Relaxed surfaces of Nb3Be3C (Fd-3m)

Miller indices refer to the conventional cell with roughly a = 11.0 Å. A slab's termination, or an adsorbate's site, needn't be the most stable one. Unless it was free, the lattice is the bulk crystal's, which may come from another functional.

A (511) slab (60 Be, 20 C and 60 Nb atoms), relaxed in r2SCAN with the first 56 atoms held:
140
Lattice="7.9564 0 0 -3.9782 20.6713 0 0 0 26.311" pbc="T T F"
Nb 0.477 17.915 11.32
Nb 3.501 17.915 11.32
Be 1.989 1.019 11.496
C 0 3.828 11.721
C 3.978 3.828 11.721
Be -1.989 14.164 11.721
C 1.989 14.164 11.721
Be 5.967 6.637 11.946
Nb 0.477 10.412 12.122
Nb 3.501 10.412 12.122
Nb 1.989 3.629 12.425
Be 5.967 8.973 12.607
Nb 1.989 20.105 12.641
Nb 4.456 1.991 12.663
Nb 7.479 1.991 12.663
Be 0 7.656 12.804
Be 3.978 7.656 12.804
Be -0.775 15.928 12.79
Be 4.753 15.928 12.79
Be -1.989 17.992 12.804
C 1.989 17.992 12.804
Be -3.203 20.055 12.818
Be -0.775 20.055 12.818
Nb 0.477 13.322 12.944
Nb 3.501 13.322 12.944
Be 1.989 6.339 13.001
Nb 1.989 15.879 12.966
Nb -1.989 11.683 13.183
Nb -0.477 4.9 13.486
Nb 4.456 4.9 13.486
Be 1.989 8.675 13.661
Be 1.989 1.148 13.886
C 5.967 1.148 13.886
C 0 11.484 13.886
C 3.978 11.484 13.886
Be -1.989 14.293 14.111
Nb 0.477 18.068 14.287
Nb 3.501 18.068 14.287
Nb 1.989 11.285 14.59
Nb 5.967 7.089 14.807
Nb -0.477 9.647 14.828
Nb 4.456 9.647 14.828
Be -1.989 16.629 14.772
Be 0.775 2.913 14.955
Be 3.203 2.913 14.955
Be 1.989 4.976 14.969
C 5.967 4.976 14.969
Be 0.775 7.04 14.983
Be 3.203 7.04 14.983
Be 0 15.312 14.969
Be 3.978 15.312 14.969
Nb 4.456 0.306 15.11
Nb 7.479 0.306 15.11
Nb 5.967 2.863 15.132
Be 1.989 13.995 15.166
Nb -1.989 19.339 15.348
Nb -0.724 15.686 7.903
Nb 4.702 15.686 7.903
Be 1.989 19.475 7.934
Be 1.989 12.009 8.03
C 1.989 2.612 8.395
Nb 1.989 4.652 8.37
Be 1.989 14.232 8.497
Nb 0.202 7.418 8.558
Nb 3.776 7.418 8.558
Nb -3.482 18.906 8.687
Nb -0.497 18.906 8.687
Be 4.803 0.539 8.803
Be 7.131 0.539 8.803
Be -0.857 4.796 8.757
Be 4.836 4.796 8.757
Be 0.057 13.019 8.805
Be 3.922 13.019 8.805
Nb 1.989 0.542 8.94
Be 5.967 2.707 8.893
Nb 1.989 17.072 8.905
Be -1.989 11.803 8.988
Nb 0.309 10.233 9.199
Nb 3.67 10.233 9.199
C 1.989 6.581 9.299
C -0.048 16.908 9.443
C 4.026 16.908 9.443
Be -1.989 14.023 9.456
Be 5.967 6.416 9.794
Nb 0.439 2.702 9.874
Nb 3.539 2.702 9.874
Be 1.989 19.651 9.993
Nb -1.989 16.658 10.305
C 1.989 10.293 10.535
Nb 1.989 12.404 10.52
Nb 0.462 15.027 10.48
Nb 3.516 15.027 10.48
Be 5.967 1.323 10.552
Nb 0.514 5.701 10.716
Nb 3.464 5.701 10.716
Nb 1.989 8.225 10.732
Be -0.793 8.276 10.729
Be 4.771 8.276 10.729
Be -1.989 10.41 10.838
Be -0.76 12.415 10.757
Be 4.739 12.415 10.757
Be 0 20.629 10.783
Be 3.979 20.629 10.783
Be -1.989 19.367 10.897
Nb 5.967 4.028 11.09
Nb -0.421 12.596 15.761
Nb 4.399 12.596 15.761
Be 1.989 16.312 15.775
Be 1.989 8.786 15.96
C 5.967 8.841 16.108
Be 1.989 1.362 16.154
C -0.055 19.124 16.178
C 4.033 19.124 16.178
Nb -0.37 4.987 16.482
Nb 4.348 4.987 16.482
Be 1.989 3.609 16.703
Nb -1.989 14.75 16.712
Nb 1.989 19.092 16.655
Be -0.082 2.285 16.832
Be 4.06 2.285 16.832
Be 1.989 12.565 16.76
Be 0.82 14.697 16.814
Be 3.158 14.697 16.814
Be 0.815 10.519 16.872
Be 3.163 10.519 16.872
Nb -0.515 17.116 16.963
Nb 4.493 17.116 16.963
Be 5.967 1.066 17.186
Nb -0.424 7.981 17.22
Nb 4.402 7.981 17.22
Nb -1.989 10.65 17.222
C -1.989 12.695 17.207
Nb 1.989 6.341 17.321
Be 5.967 3.267 17.657
Nb -3.288 20.448 17.681
Nb -0.69 20.448 17.681
C -1.989 16.407 18.103
C 0.031 6.178 18.223
C 3.948 6.178 18.223
Nb 5.967 5.946 18.669

A (511) slab (60 Be, 20 C and 60 Nb atoms), relaxed in r2SCAN with the first 53 atoms held:
140
Lattice="7.9564 0 0 -3.9782 20.6713 0 0 0 25.4254" pbc="T T F"
Be 1.989 1.148 10.835
C 5.967 1.148 10.835
C 0 11.484 10.835
C 3.978 11.484 10.835
Be -1.989 14.293 11.06
Nb 0.477 18.068 11.236
Nb 3.501 18.068 11.236
Nb 1.989 11.285 11.539
Be -1.989 16.629 11.721
Nb 5.967 7.089 11.756
Nb -0.477 9.647 11.777
Nb 4.456 9.647 11.777
Be 0.775 2.913 11.904
Be 3.203 2.913 11.904
Be 1.989 4.976 11.918
C 5.967 4.976 11.918
Be 0.775 7.04 11.932
Be 3.203 7.04 11.932
Be 0 15.312 11.918
Be 3.978 15.312 11.918
Nb 4.456 0.306 12.059
Nb 7.479 0.306 12.059
Nb 5.967 2.863 12.08
Be 1.989 13.995 12.115
Nb -1.989 19.339 12.297
Nb -0.477 12.556 12.6
Nb 4.456 12.556 12.6
Be 1.989 16.331 12.776
Be 1.989 8.804 13.001
C 5.967 8.804 13.001
C 0 19.14 13.001
C 3.978 19.14 13.001
Be 1.989 1.278 13.226
Nb -0.477 5.053 13.401
Nb 4.456 5.053 13.401
Nb 1.989 18.941 13.705
Be 1.989 3.614 13.886
Nb -1.989 14.746 13.921
Nb -0.477 17.303 13.943
Nb 4.456 17.303 13.943
Be 0 2.297 14.083
Be 3.978 2.297 14.083
Be 0.775 10.569 14.07
Be 3.203 10.569 14.07
C -1.989 12.632 14.083
Be 1.989 12.632 14.083
Be 0.775 14.696 14.097
Be 3.203 14.696 14.097
Nb -0.477 7.962 14.224
Nb 4.456 7.962 14.224
Nb -1.989 10.519 14.246
Be 5.967 0.98 14.281
Nb 1.989 6.324 14.462
C 1.989 10.274 7.511
Nb 1.989 12.326 7.502
Nb 0.193 15.087 7.694
Nb 3.785 15.087 7.694
Be 5.967 1.027 7.781
Nb 0.54 5.852 7.938
Nb 3.438 5.852 7.938
Be -0.858 12.458 7.875
Be 4.837 12.458 7.875
Be -0.828 8.268 8.017
Be 4.807 8.268 8.017
Be -1.989 10.366 8.02
Be -3.951 20.54 8.048
Be -0.027 20.54 8.048
Nb 5.967 3.98 8.145
Nb 1.989 8.233 8.078
Be -1.989 19.389 8.166
C 1.989 14.25 8.442
Nb 0.214 17.806 8.381
Nb 3.763 17.806 8.38
C 0.087 3.849 8.496
C 3.891 3.849 8.496
Be 1.989 0.869 8.688
Be -1.989 14.073 8.92
Be 5.967 6.641 8.974
Nb 0.435 10.363 8.987
Nb 3.543 10.363 8.987
Nb 4.37 1.989 9.525
Nb 7.564 1.99 9.525
Nb 1.989 3.692 9.451
C 1.989 17.945 9.578
Nb 1.989 20.031 9.573
Be 5.967 9 9.708
Nb 0.517 13.354 9.847
Nb 3.461 13.354 9.847
Be 0.005 7.635 9.934
Be 3.973 7.635 9.934
Be -0.798 15.905 9.876
Nb 1.989 15.882 9.878
Be 4.776 15.905 9.876
Be -1.989 18.033 9.986
Be -3.195 20.023 9.956
Be -0.783 20.022 9.956
Be 1.989 6.359 10.052
Nb -1.989 11.68 10.204
Nb -0.434 4.965 10.421
Nb 4.413 4.965 10.42
Be 1.989 8.692 10.67
Be 5.967 3.249 14.801
Nb -3.544 20.241 14.907
Nb -0.434 20.241 14.907
Be 1.989 16.521 14.985
C -1.989 16.459 15.227
C 0.04 6.111 15.279
C 3.938 6.11 15.279
Be 1.989 9.004 15.271
Nb -0.368 12.636 15.587
Nb 4.346 12.636 15.587
Nb 5.967 5.958 15.805
Be 1.989 11.241 15.814
Nb 1.989 1.778 15.893
Be -0.083 9.924 15.939
Be 4.061 9.924 15.94
Be 1.989 20.246 15.94
Be 4.81 1.705 16.078
Be 7.124 1.705 16.078
Nb 0.47 4.115 16.108
Nb 3.508 4.115 16.108
Be 0.77 18.246 16.14
Be 3.208 18.246 16.14
Be 5.967 8.698 16.265
Nb -1.989 18.289 16.305
Nb -0.394 15.622 16.394
Nb 4.373 15.621 16.394
Nb 1.989 14.052 16.452
Nb 0.699 7.38 16.798
Nb 3.279 7.38 16.798
Be -1.989 10.918 16.759
C -1.989 20.443 16.793
Be 5.967 3.569 16.877
Be 1.989 16.649 17.07
C 1.989 3.371 17.202
C 0.018 13.801 17.344
C 3.96 13.801 17.344
Nb -0.037 20.378 17.449
Nb 4.015 20.378 17.449
Nb -1.989 13.535 17.791

A (100) slab (24 Be, 8 C and 24 Nb atoms), relaxed in r2SCAN:
56
Lattice="7.9564 0 0 0 7.9564 0 0 0 26.032" pbc="T T F"
Nb 0.385 2.198 7.727
Nb 3.593 5.759 7.727
Nb 5.967 3.978 8.299
Be 6.074 1.179 8.459
Be 5.861 6.778 8.459
C 0.159 3.991 8.617
C 3.819 3.965 8.617
Be 7.864 0.008 9.129
Be 4.071 7.948 9.129
Be 1.958 1.137 9.584
Be 2.021 6.819 9.584
Nb 1.989 3.978 9.778
Nb 4.33 2.449 10.087
Nb 7.605 5.508 10.087
Nb 7.559 2.412 10.194
Nb 4.376 5.545 10.194
Nb 5.967 0 10.944
Be 3.205 0.009 11.179
Be 0.773 7.947 11.179
C 5.905 1.995 11.57
C 6.03 5.961 11.57
Be 1.989 1.971 11.727
Be 1.989 5.985 11.727
Be 0.778 3.985 12.156
Be 3.2 3.971 12.156
Nb 5.967 3.978 12.299
Nb 4.426 1.524 13.021
Nb 7.492 1.542 13.011
Nb 4.443 6.415 13.011
Nb 7.509 6.432 13.021
Nb 1.989 0 13.733
Be 1.982 2.767 13.876
Be 1.996 5.19 13.876
Be 3.996 3.978 14.305
Be 7.938 3.978 14.305
C 0.006 0.062 14.462
C 3.972 7.894 14.462
Be 5.976 2.762 14.853
Be 5.958 5.194 14.853
Nb 5.967 0 15.088
Nb 3.556 1.592 15.838
Nb 0.423 6.365 15.838
Nb 0.459 1.638 15.945
Nb 3.519 6.319 15.945
Nb 1.989 3.978 16.254
Be 4.83 3.947 16.448
Be 7.104 4.01 16.448
Be 5.959 1.896 16.903
Be 5.976 6.06 16.903
C 1.976 2.148 17.415
C 2.002 5.809 17.415
Be 4.788 0.107 17.573
Be 7.146 7.85 17.573
Nb 1.989 0 17.733
Nb 3.769 2.374 18.305
Nb 0.209 5.582 18.305
